Relaxed structures from a DFT study of Co on Cu's site at the coherent twin boundary on (111) in Cu (Fm-3m)

They can include metastable forms and reference structures, such as a clean host or a free molecule. Learned potentials proposed many of the starting structures, and made any amorphous part.

A guest at one site (CoCu191, net moment 1.9 μB), relaxed in r2SCAN:
192
Lattice="7.5852 -4.3793 0 0 8.7586 0 0 0 33.0426" pbc="T T T"
Cu 5.057 -2.92 2.059
Cu 7.583 -2.919 2.059
Cu 3.794 -0.732 2.059
Cu 6.321 -0.73 2.059
Co 2.528 1.46 2.059
Cu 5.059 1.46 2.059
Cu 6.321 3.649 2.059
Cu 1.263 3.651 2.059
Cu 3.794 3.651 2.059
Cu 0 5.839 2.059
Cu 2.528 5.839 2.059
Cu 1.263 8.027 2.059
Cu 2.528 -1.458 4.122
Cu 5.058 -1.461 4.125
Cu 1.263 0.729 4.125
Cu 3.794 0.729 4.125
Cu 6.323 0.729 4.125
Cu 0.002 2.919 4.122
Cu 2.528 2.921 4.125
Cu 5.055 2.919 4.122
Cu 7.583 2.919 4.125
Cu 1.264 5.111 4.125
Cu 3.793 5.111 4.125
Cu 6.319 5.108 4.125
Cu 3.792 -2.189 6.187
Cu 6.321 -2.19 6.187
Cu 2.528 -0.001 6.189
Cu 5.058 -0.001 6.188
Cu 1.264 2.19 6.189
Cu 3.793 2.19 6.189
Cu 6.321 2.19 6.187
Cu 0 4.379 6.187
Cu 2.528 4.38 6.188
Cu 5.057 4.379 6.187
Cu 7.584 4.379 6.188
Cu 1.264 6.569 6.187
Cu 5.057 -2.92 8.256
Cu 1.264 -0.73 8.256
Cu 3.793 -0.73 8.256
Cu 6.322 -0.73 8.257
Cu 0 1.459 8.256
Cu 2.528 1.46 8.256
Cu 5.057 1.459 8.256
Cu 1.264 3.65 8.256
Cu 3.792 3.65 8.256
Cu 6.32 3.649 8.257
Cu 0 5.839 8.256
Cu 2.528 5.84 8.257
Cu 3.793 -2.189 10.326
Cu 6.321 -2.19 10.326
Cu 0 0 10.325
Cu 2.528 0 10.325
Cu 5.057 0 10.325
Cu 1.264 2.19 10.325
Cu 3.793 2.19 10.325
Cu 6.321 2.189 10.326
Cu 0 4.379 10.326
Cu 2.528 4.379 10.325
Cu 5.056 4.379 10.326
Cu 1.264 6.569 10.326
Cu 6.321 -3.65 12.388
Cu 2.528 -1.46 12.388
Cu 5.057 -1.46 12.388
Cu 1.264 0.73 12.388
Cu 3.793 0.73 12.388
Cu 6.321 0.73 12.388
Cu 0 2.919 12.388
Cu 2.528 2.92 12.388
Cu 5.057 2.919 12.388
Cu 1.264 5.109 12.388
Cu 3.792 5.109 12.388
Cu 0 7.299 12.388
Cu 5.057 -2.92 14.452
Cu 1.264 -0.73 14.452
Cu 3.793 -0.73 14.452
Cu 6.321 -0.73 14.453
Cu 0 1.46 14.452
Cu 2.528 1.46 14.452
Cu 5.057 1.46 14.452
Cu 1.264 3.649 14.452
Cu 3.792 3.649 14.452
Cu 6.321 3.649 14.453
Cu 0 5.839 14.452
Cu 2.528 5.839 14.453
Cu 3.793 -2.19 16.516
Cu 6.321 -2.19 16.516
Cu 0 0 16.516
Cu 2.528 0 16.516
Cu 5.057 0 16.516
Cu 1.264 2.19 16.516
Cu 3.793 2.19 16.516
Cu 6.321 2.189 16.516
Cu 0 4.379 16.516
Cu 2.528 4.379 16.516
Cu 5.057 4.379 16.516
Cu 1.264 6.569 16.516
Cu 6.321 -3.65 18.58
Cu 2.528 -1.46 18.58
Cu 5.057 -1.46 18.58
Cu 1.264 0.73 18.58
Cu 3.793 0.73 18.58
Cu 6.321 0.73 18.58
Cu 0 2.92 18.58
Cu 2.528 2.92 18.58
Cu 5.057 2.92 18.58
Cu 1.264 5.109 18.58
Cu 3.793 5.109 18.58
Cu 0 7.299 18.58
Cu 5.057 -2.92 20.644
Cu 1.264 -0.73 20.644
Cu 3.793 -0.73 20.644
Cu 6.321 -0.73 20.644
Cu 0 1.46 20.644
Cu 2.528 1.46 20.644
Cu 5.057 1.46 20.644
Cu 1.264 3.649 20.644
Cu 3.793 3.649 20.644
Cu 6.321 3.649 20.644
Cu 0 5.839 20.644
Cu 2.528 5.839 20.644
Cu 3.793 -2.19 22.707
Cu 6.321 -2.19 22.707
Cu 0 0 22.707
Cu 2.528 0 22.707
Cu 5.057 0 22.707
Cu 1.264 2.19 22.707
Cu 3.793 2.19 22.707
Cu 6.321 2.19 22.707
Cu 0 4.379 22.707
Cu 2.528 4.379 22.707
Cu 5.057 4.379 22.707
Cu 1.264 6.569 22.707
Cu 6.321 -3.65 24.776
Cu 2.528 -1.46 24.775
Cu 5.057 -1.46 24.776
Cu 1.264 0.73 24.775
Cu 3.792 0.73 24.775
Cu 6.321 0.73 24.776
Cu 0 2.919 24.775
Cu 2.528 2.919 24.775
Cu 5.057 2.919 24.775
Cu 1.264 5.109 24.776
Cu 3.792 5.109 24.776
Cu 0 7.299 24.776
Cu 3.793 -2.19 26.844
Cu 6.321 -2.19 26.844
Cu 0 0 26.844
Cu 2.528 0 26.844
Cu 5.056 0 26.844
Cu 1.264 2.19 26.844
Cu 3.793 2.19 26.844
Cu 6.321 2.19 26.844
Cu 0 4.379 26.844
Cu 2.528 4.379 26.844
Cu 5.057 4.379 26.844
Cu 1.264 6.569 26.844
Cu 5.057 -2.92 28.908
Cu 1.264 -0.73 28.908
Cu 3.792 -0.73 28.908
Cu 6.32 -0.73 28.907
Cu 0 1.46 28.908
Cu 2.528 1.46 28.907
Cu 5.057 1.46 28.908
Cu 1.264 3.649 28.908
Cu 3.793 3.649 28.908
Cu 6.322 3.65 28.907
Cu 0 5.839 28.908
Cu 2.528 5.838 28.907
Cu 6.321 -3.649 30.972
Cu 5.057 -1.46 30.972
Cu 7.584 -1.459 30.971
Cu 1.264 0.73 30.97
Cu 3.793 0.73 30.97
Cu 6.321 0.73 30.972
Cu 2.528 2.92 30.97
Cu 5.058 2.92 30.971
Cu 1.264 5.109 30.972
Cu 3.792 5.109 30.972
Cu 0 7.299 30.972
Cu 2.528 7.298 30.971
Cu 6.319 -2.189 33.035
Cu 0.002 0.001 33.038
Cu 2.528 -0.002 33.035
Cu 5.055 0.001 33.038
Cu 7.584 0.001 33.035
Cu 1.263 2.19 33.035
Cu 3.794 2.19 33.035
Cu 6.323 2.191 33.035
Cu 2.528 4.377 33.038
Cu 5.058 4.38 33.035
Cu 1.264 6.567 33.035
Cu 3.793 6.567 33.035

A guest at one site (CoCu191, net moment 1.9 μB), relaxed in r2SCAN:
192
Lattice="7.5852 -4.3793 0 0 8.7586 0 0 0 33.0426" pbc="T T T"
Cu 5.057 -2.92 2.057
Cu 7.584 -2.919 2.057
Cu 3.793 -0.731 2.057
Cu 6.32 -0.729 2.056
Cu 2.528 1.46 2.054
Cu 5.058 1.46 2.057
Cu 1.264 3.65 2.057
Cu 3.793 3.65 2.057
Cu 6.322 3.65 2.056
Cu 0 5.839 2.057
Cu 2.528 5.838 2.056
Cu 1.264 8.028 2.057
Cu 6.321 -3.649 4.122
Cu 5.057 -1.46 4.122
Cu 7.584 -1.459 4.119
Cu 1.264 0.73 4.117
Cu 3.793 0.73 4.117
Cu 6.321 0.73 4.122
Cu 2.528 2.92 4.117
Cu 5.058 2.92 4.119
Cu 1.264 5.109 4.122
Cu 3.792 5.109 4.122
Cu 0 7.299 4.122
Cu 2.528 7.297 4.119
Cu 6.32 -2.189 6.186
Cu 0.002 0.001 6.187
Cu 2.528 0.001 6.179
Cu 5.055 0.001 6.187
Cu 7.584 0 6.186
Cu 1.265 2.189 6.179
Cu 3.792 2.189 6.179
Cu 6.322 2.191 6.186
Cu 2.528 4.377 6.187
Cu 5.058 4.379 6.186
Cu 1.265 6.568 6.186
Cu 3.792 6.568 6.186
Cu 5.057 -2.92 8.255
Cu 1.271 -0.726 8.255
Cu 3.786 -0.726 8.255
Cu 6.317 -0.728 8.255
Cu 0.007 1.463 8.255
Co 2.528 1.46 8.255
Cu 5.05 1.463 8.255
Cu 1.264 3.642 8.255
Cu 3.792 3.642 8.255
Cu 6.325 3.652 8.255
Cu 0 5.839 8.255
Cu 2.528 5.835 8.255
Cu 6.32 -2.189 10.324
Cu 0.002 0.001 10.323
Cu 2.528 0.001 10.331
Cu 5.055 0.001 10.323
Cu 7.584 0 10.324
Cu 1.265 2.189 10.331
Cu 3.792 2.189 10.331
Cu 6.322 2.191 10.324
Cu 2.528 4.377 10.323
Cu 5.058 4.379 10.324
Cu 1.265 6.568 10.324
Cu 3.792 6.568 10.324
Cu 6.321 -3.649 12.388
Cu 5.057 -1.46 12.388
Cu 7.584 -1.459 12.391
Cu 1.264 0.73 12.393
Cu 3.793 0.73 12.393
Cu 6.321 0.73 12.388
Cu 2.528 2.92 12.393
Cu 5.058 2.92 12.391
Cu 1.264 5.109 12.388
Cu 3.792 5.109 12.388
Cu 0 7.299 12.388
Cu 2.528 7.297 12.391
Cu 5.057 -2.92 14.453
Cu 7.584 -2.919 14.453
Cu 3.793 -0.731 14.453
Cu 6.32 -0.729 14.454
Cu 2.528 1.46 14.456
Cu 5.058 1.46 14.453
Cu 1.264 3.65 14.453
Cu 3.793 3.65 14.453
Cu 6.322 3.65 14.454
Cu 0 5.839 14.453
Cu 2.528 5.838 14.454
Cu 1.264 8.028 14.453
Cu 3.793 -2.19 16.517
Cu 6.321 -2.19 16.517
Cu 0.001 0 16.517
Cu 2.528 -0.001 16.517
Cu 5.056 0 16.517
Cu 1.264 2.19 16.517
Cu 3.793 2.19 16.517
Cu 6.321 2.19 16.517
Cu 0 4.379 16.517
Cu 2.528 4.379 16.517
Cu 5.057 4.379 16.517
Cu 1.264 6.569 16.517
Cu 6.321 -3.65 18.581
Cu 2.528 -1.46 18.582
Cu 5.057 -1.46 18.581
Cu 1.265 0.73 18.581
Cu 3.792 0.73 18.581
Cu 6.321 0.729 18.581
Cu 0 2.919 18.582
Cu 2.528 2.919 18.581
Cu 5.057 2.919 18.582
Cu 1.265 5.109 18.581
Cu 3.792 5.109 18.581
Cu 0 7.299 18.581
Cu 5.057 -2.92 20.644
Cu 1.264 -0.73 20.645
Cu 3.793 -0.73 20.645
Cu 6.321 -0.73 20.646
Cu 0 1.459 20.645
Cu 2.528 1.46 20.646
Cu 5.057 1.459 20.645
Cu 1.264 3.65 20.645
Cu 3.792 3.65 20.645
Cu 6.321 3.65 20.646
Cu 0 5.839 20.644
Cu 2.528 5.839 20.646
Cu 3.793 -2.19 22.708
Cu 6.321 -2.19 22.708
Cu 0 0 22.708
Cu 2.528 0 22.708
Cu 5.056 0 22.708
Cu 1.264 2.19 22.708
Cu 3.793 2.19 22.708
Cu 6.321 2.189 22.708
Cu 0 4.38 22.708
Cu 2.528 4.379 22.708
Cu 5.057 4.38 22.708
Cu 1.264 6.569 22.708
Cu 6.321 -3.65 24.776
Cu 2.528 -1.46 24.776
Cu 5.057 -1.46 24.776
Cu 1.264 0.73 24.776
Cu 3.792 0.73 24.776
Cu 6.321 0.73 24.776
Cu 0 2.92 24.776
Cu 2.528 2.919 24.776
Cu 5.057 2.92 24.776
Cu 1.264 5.109 24.776
Cu 3.792 5.109 24.776
Cu 0 7.299 24.776
Cu 3.793 -2.19 26.845
Cu 6.321 -2.19 26.845
Cu 0 0 26.845
Cu 2.528 0 26.845
Cu 5.056 0 26.845
Cu 1.264 2.19 26.845
Cu 3.793 2.19 26.845
Cu 6.321 2.189 26.845
Cu 0 4.38 26.845
Cu 2.528 4.379 26.845
Cu 5.057 4.38 26.845
Cu 1.264 6.569 26.845
Cu 5.057 -2.92 28.909
Cu 1.264 -0.73 28.908
Cu 3.793 -0.73 28.908
Cu 6.321 -0.73 28.907
Cu 0 1.459 28.908
Cu 2.528 1.46 28.907
Cu 5.057 1.459 28.908
Cu 1.264 3.65 28.908
Cu 3.792 3.65 28.908
Cu 6.321 3.65 28.907
Cu 0 5.839 28.909
Cu 2.528 5.839 28.907
Cu 6.321 -3.65 30.972
Cu 2.528 -1.46 30.971
Cu 5.057 -1.46 30.972
Cu 1.265 0.73 30.972
Cu 3.792 0.73 30.972
Cu 6.321 0.729 30.972
Cu 0 2.919 30.971
Cu 2.528 2.919 30.972
Cu 5.057 2.919 30.971
Cu 1.265 5.109 30.972
Cu 3.792 5.109 30.972
Cu 0 7.299 30.972
Cu 3.793 -2.19 33.035
Cu 6.321 -2.19 33.035
Cu 0.001 0 33.035
Cu 2.528 -0.001 33.036
Cu 5.056 0 33.035
Cu 1.264 2.19 33.036
Cu 3.793 2.19 33.036
Cu 6.321 2.19 33.035
Cu 0 4.379 33.035
Cu 2.528 4.379 33.035
Cu 5.057 4.379 33.035
Cu 1.264 6.569 33.035

A guest at one site (CoCu191, net moment 1.9 μB), relaxed in r2SCAN:
192
Lattice="7.5852 -4.3793 0 0 8.7586 0 0 0 33.0426" pbc="T T T"
Cu 5.056 -2.919 2.057
Cu 1.265 -0.73 2.056
Cu 3.792 -0.73 2.057
Cu 6.321 -0.73 2.057
Cu 0 1.46 2.056
Cu 2.529 1.46 2.057
Cu 5.057 1.46 2.057
Cu 1.264 3.649 2.057
Cu 3.793 3.649 2.057
Cu 6.32 3.649 2.056
Cu 0 5.838 2.057
Cu 2.528 5.839 2.057
Cu 6.32 -3.649 4.12
Cu 2.527 -1.459 4.123
Cu 5.055 -1.459 4.121
Cu 1.265 0.731 4.12
Cu 3.794 0.731 4.121
Cu 6.321 0.728 4.121
Cu 0 2.918 4.123
Cu 2.53 2.921 4.121
Cu 5.058 2.92 4.123
Cu 1.264 5.107 4.121
Cu 3.791 5.11 4.121
Cu 0 7.297 4.12
Cu 3.793 -2.19 6.186
Cu 6.32 -2.188 6.186
Co 0 0 6.187
Cu 2.531 0 6.186
Cu 5.057 0 6.186
Cu 1.265 2.191 6.186
Cu 3.793 2.19 6.186
Cu 6.32 2.188 6.186
Cu 0 4.379 6.186
Cu 2.528 4.379 6.186
Cu 5.055 4.379 6.186
Cu 1.265 6.567 6.186
Cu 5.058 -2.92 8.255
Cu 1.266 -0.731 8.258
Cu 3.794 -0.73 8.257
Cu 6.321 -0.729 8.257
Cu 0 1.462 8.258
Cu 2.527 1.459 8.255
Cu 5.056 1.459 8.257
Cu 3.791 3.649 8.257
Cu 6.319 3.648 8.258
Cu 1.264 3.651 8.257
Cu 0 5.84 8.255
Cu 2.529 5.838 8.257
Cu 3.792 -2.19 10.324
Cu 6.321 -2.189 10.326
Cu 0 0 10.327
Cu 2.529 0 10.326
Cu 5.057 0 10.325
Cu 1.265 2.19 10.326
Cu 3.793 2.19 10.324
Cu 6.321 2.189 10.326
Cu 0 4.379 10.324
Cu 2.528 4.379 10.325
Cu 5.056 4.379 10.326
Cu 1.264 6.568 10.326
Cu 6.321 -3.649 12.389
Cu 2.528 -1.46 12.389
Cu 5.056 -1.46 12.388
Cu 1.264 0.73 12.389
Cu 3.793 0.73 12.388
Cu 6.321 0.729 12.388
Cu 0 2.92 12.389
Cu 2.529 2.92 12.388
Cu 5.057 2.92 12.389
Cu 1.264 5.109 12.388
Cu 3.792 5.11 12.388
Cu 0 7.299 12.389
Cu 5.057 -2.92 14.452
Cu 1.264 -0.73 14.453
Cu 3.793 -0.73 14.453
Cu 6.321 -0.73 14.453
Cu 0 1.46 14.453
Cu 2.528 1.46 14.452
Cu 5.057 1.46 14.453
Cu 1.264 3.649 14.453
Cu 3.793 3.65 14.453
Cu 6.321 3.649 14.453
Cu 0 5.839 14.452
Cu 2.528 5.839 14.453
Cu 3.792 -2.19 16.516
Cu 6.321 -2.19 16.517
Cu 0 0 16.516
Cu 2.528 0 16.517
Cu 5.057 0 16.517
Cu 1.264 2.19 16.517
Cu 3.793 2.19 16.516
Cu 6.321 2.19 16.517
Cu 0 4.379 16.516
Cu 2.528 4.379 16.517
Cu 5.057 4.379 16.517
Cu 1.264 6.569 16.517
Cu 6.321 -3.649 18.58
Cu 2.528 -1.46 18.581
Cu 5.057 -1.46 18.58
Cu 1.264 0.73 18.58
Cu 3.793 0.73 18.58
Cu 6.321 0.73 18.58
Cu 0 2.919 18.581
Cu 2.528 2.92 18.58
Cu 5.057 2.92 18.581
Cu 1.264 5.109 18.58
Cu 3.793 5.109 18.58
Cu 0 7.299 18.58
Cu 5.057 -2.92 20.644
Cu 1.264 -0.73 20.645
Cu 3.793 -0.73 20.644
Cu 6.321 -0.73 20.644
Cu 0 1.46 20.645
Cu 2.528 1.46 20.644
Cu 5.057 1.46 20.644
Cu 1.264 3.65 20.644
Cu 3.792 3.649 20.644
Cu 6.321 3.649 20.645
Cu 0 5.839 20.644
Cu 2.528 5.839 20.644
Cu 3.793 -2.19 22.707
Cu 6.321 -2.19 22.707
Cu 0 0 22.708
Cu 2.528 0 22.707
Cu 5.057 0 22.707
Cu 1.264 2.19 22.707
Cu 3.793 2.19 22.707
Cu 6.321 2.19 22.707
Cu 0 4.379 22.707
Cu 2.528 4.379 22.707
Cu 5.057 4.379 22.707
Cu 1.264 6.569 22.707
Cu 6.321 -3.649 24.776
Cu 2.528 -1.46 24.776
Cu 5.057 -1.46 24.776
Cu 1.264 0.73 24.776
Cu 3.793 0.73 24.776
Cu 6.321 0.73 24.776
Cu 0 2.919 24.776
Cu 2.528 2.92 24.776
Cu 5.057 2.92 24.776
Cu 1.264 5.109 24.776
Cu 3.792 5.109 24.776
Cu 0 7.299 24.776
Cu 3.792 -2.19 26.845
Cu 6.321 -2.19 26.845
Cu 0 0 26.844
Cu 2.528 0 26.845
Cu 5.057 0 26.845
Cu 1.264 2.19 26.845
Cu 3.793 2.19 26.845
Cu 6.321 2.19 26.845
Cu 0 4.379 26.845
Cu 2.528 4.379 26.845
Cu 5.057 4.379 26.845
Cu 1.264 6.569 26.845
Cu 5.057 -2.92 28.908
Cu 1.264 -0.73 28.908
Cu 3.793 -0.73 28.908
Cu 6.321 -0.73 28.908
Cu 0 1.46 28.908
Cu 2.528 1.46 28.908
Cu 5.057 1.46 28.908
Cu 1.264 3.649 28.908
Cu 3.793 3.649 28.908
Cu 6.321 3.65 28.908
Cu 0 5.839 28.908
Cu 2.528 5.839 28.908
Cu 6.321 -3.649 30.972
Cu 2.528 -1.46 30.972
Cu 5.057 -1.46 30.972
Cu 1.264 0.73 30.972
Cu 3.793 0.73 30.972
Cu 6.321 0.73 30.972
Cu 0 2.919 30.972
Cu 2.528 2.92 30.972
Cu 5.057 2.92 30.972
Cu 1.264 5.109 30.972
Cu 3.793 5.109 30.972
Cu 0 7.299 30.972
Cu 3.792 -2.189 33.035
Cu 6.321 -2.19 33.036
Cu 0 0 33.035
Cu 2.529 0 33.036
Cu 5.057 0 33.036
Cu 1.264 2.19 33.036
Cu 3.793 2.19 33.035
Cu 6.321 2.189 33.036
Cu 0 4.379 33.035
Cu 2.528 4.379 33.036
Cu 5.057 4.379 33.036
Cu 1.264 6.569 33.036

A guest at one site (CoCu191, net moment 1.8 μB), relaxed in r2SCAN:
192
Lattice="7.5852 -4.3793 0 0 8.7586 0 0 0 33.0426" pbc="T T T"
Cu 5.055 -2.919 2.057
Cu 7.584 -2.919 2.056
Cu 3.791 -0.729 2.059
Cu 6.319 -0.729 2.057
Cu 2.53 1.461 2.056
Cu 5.058 1.461 2.057
Cu 1.264 3.648 2.059
Cu 3.794 3.65 2.057
Cu 6.323 3.65 2.059
Cu 0 5.837 2.057
Cu 2.528 5.837 2.057
Cu 1.264 8.027 2.056
Cu 5.057 -1.46 4.123
Cu 7.584 -1.458 4.123
Co 1.264 0.73 4.123
Cu 3.795 0.73 4.123
Cu 6.321 0.73 4.123
Cu 2.529 2.921 4.123
Cu 5.057 2.92 4.123
Cu 7.584 2.918 4.123
Cu 1.264 5.109 4.123
Cu 3.793 5.109 4.123
Cu 6.319 5.109 4.123
Cu 2.529 7.297 4.123
Cu 3.794 -2.191 6.188
Cu 6.322 -2.191 6.186
Cu 2.53 -0.001 6.188
Cu 5.058 -0.001 6.188
Cu 1.264 2.191 6.188
Cu 3.791 2.189 6.186
Cu 6.319 2.189 6.188
Cu 0 4.381 6.188
Cu 2.528 4.381 6.188
Cu 5.055 4.378 6.188
Cu 7.584 4.379 6.188
Cu 1.264 6.571 6.186
Cu 5.057 -2.92 8.256
Cu 1.264 -0.73 8.257
Cu 3.794 -0.73 8.257
Cu 6.321 -0.73 8.256
Cu 0 1.46 8.257
Cu 2.529 1.46 8.257
Cu 5.057 1.46 8.256
Cu 3.792 3.649 8.256
Cu 6.32 3.649 8.257
Cu 1.264 3.651 8.257
Cu 0 5.839 8.256
Cu 2.528 5.839 8.256
Cu 3.793 -2.19 10.326
Cu 6.32 -2.189 10.325
Cu 0 0 10.325
Cu 2.529 0 10.325
Cu 5.057 0 10.326
Cu 1.264 2.19 10.325
Cu 3.793 2.19 10.325
Cu 6.321 2.189 10.326
Cu 0 4.38 10.326
Cu 2.529 4.38 10.326
Cu 5.056 4.379 10.326
Cu 1.264 6.568 10.325
Cu 6.321 -3.649 12.388
Cu 2.528 -1.46 12.388
Cu 5.057 -1.46 12.388
Cu 1.264 0.73 12.388
Cu 3.792 0.73 12.388
Cu 6.321 0.73 12.389
Cu 0 2.919 12.388
Cu 2.528 2.919 12.388
Cu 5.057 2.92 12.388
Cu 1.264 5.109 12.388
Cu 3.793 5.109 12.389
Cu 0 7.299 12.388
Cu 5.057 -2.919 14.452
Cu 1.264 -0.73 14.452
Cu 3.793 -0.73 14.452
Cu 6.321 -0.73 14.452
Cu 0 1.46 14.452
Cu 2.528 1.46 14.452
Cu 5.057 1.46 14.452
Cu 1.264 3.649 14.452
Cu 3.793 3.649 14.452
Cu 6.321 3.649 14.452
Cu 0 5.839 14.452
Cu 2.528 5.839 14.452
Cu 3.793 -2.19 16.516
Cu 6.321 -2.19 16.516
Cu 0 0 16.516
Cu 2.528 0 16.516
Cu 5.057 0 16.516
Cu 1.264 2.19 16.516
Cu 3.792 2.19 16.516
Cu 6.321 2.19 16.516
Cu 0 4.379 16.516
Cu 2.528 4.379 16.516
Cu 5.057 4.379 16.516
Cu 1.264 6.569 16.516
Cu 6.321 -3.649 18.58
Cu 2.528 -1.46 18.58
Cu 5.057 -1.46 18.58
Cu 1.264 0.73 18.58
Cu 3.793 0.73 18.58
Cu 6.321 0.73 18.58
Cu 0 2.919 18.58
Cu 2.528 2.919 18.58
Cu 5.057 2.92 18.58
Cu 1.264 5.109 18.58
Cu 3.793 5.109 18.58
Cu 0 7.299 18.58
Cu 5.057 -2.919 20.644
Cu 1.264 -0.73 20.644
Cu 3.793 -0.73 20.644
Cu 6.321 -0.73 20.644
Cu 0 1.46 20.644
Cu 2.528 1.46 20.644
Cu 5.057 1.46 20.644
Cu 1.264 3.65 20.644
Cu 3.793 3.649 20.644
Cu 6.321 3.649 20.644
Cu 0 5.839 20.644
Cu 2.528 5.839 20.644
Cu 3.793 -2.19 22.707
Cu 6.321 -2.19 22.707
Cu 0 0 22.707
Cu 2.528 0 22.707
Cu 5.057 0 22.707
Cu 1.264 2.19 22.707
Cu 3.792 2.19 22.707
Cu 6.321 2.19 22.707
Cu 0 4.379 22.707
Cu 2.528 4.379 22.707
Cu 5.057 4.379 22.707
Cu 1.264 6.569 22.707
Cu 6.321 -3.649 24.776
Cu 2.528 -1.46 24.776
Cu 5.057 -1.46 24.776
Cu 1.264 0.73 24.776
Cu 3.793 0.73 24.776
Cu 6.321 0.73 24.776
Cu 0 2.92 24.776
Cu 2.528 2.92 24.776
Cu 5.057 2.92 24.776
Cu 1.264 5.109 24.776
Cu 3.793 5.109 24.776
Cu 0 7.299 24.776
Cu 3.793 -2.19 26.845
Cu 6.321 -2.19 26.844
Cu 0 0 26.845
Cu 2.528 0 26.845
Cu 5.057 0 26.845
Cu 1.264 2.189 26.845
Cu 3.793 2.19 26.844
Cu 6.321 2.19 26.845
Cu 0 4.379 26.845
Cu 2.528 4.379 26.845
Cu 5.057 4.379 26.845
Cu 1.264 6.569 26.844
Cu 5.057 -2.92 28.908
Cu 1.264 -0.73 28.908
Cu 3.792 -0.73 28.908
Cu 6.321 -0.73 28.908
Cu 0 1.46 28.908
Cu 2.529 1.46 28.908
Cu 5.057 1.46 28.908
Cu 1.264 3.649 28.908
Cu 3.792 3.649 28.908
Cu 6.321 3.65 28.908
Cu 0 5.839 28.908
Cu 2.528 5.839 28.908
Cu 6.321 -3.649 30.972
Cu 2.528 -1.46 30.972
Cu 5.056 -1.459 30.971
Cu 1.264 0.73 30.971
Cu 3.793 0.73 30.972
Cu 6.321 0.73 30.972
Cu 0 2.92 30.972
Cu 2.529 2.92 30.972
Cu 5.057 2.92 30.971
Cu 1.264 5.108 30.971
Cu 3.793 5.109 30.972
Cu 0 7.299 30.972
Cu 3.792 -2.189 33.036
Cu 6.32 -2.189 33.035
Cu -0.001 0 33.034
Cu 2.529 0 33.034
Cu 5.057 0 33.036
Cu 1.264 2.19 33.034
Cu 3.794 2.19 33.035
Cu 6.321 2.19 33.036
Cu 0 4.379 33.036
Cu 2.528 4.379 33.036
Cu 5.057 4.379 33.036
Cu 1.264 6.568 33.035
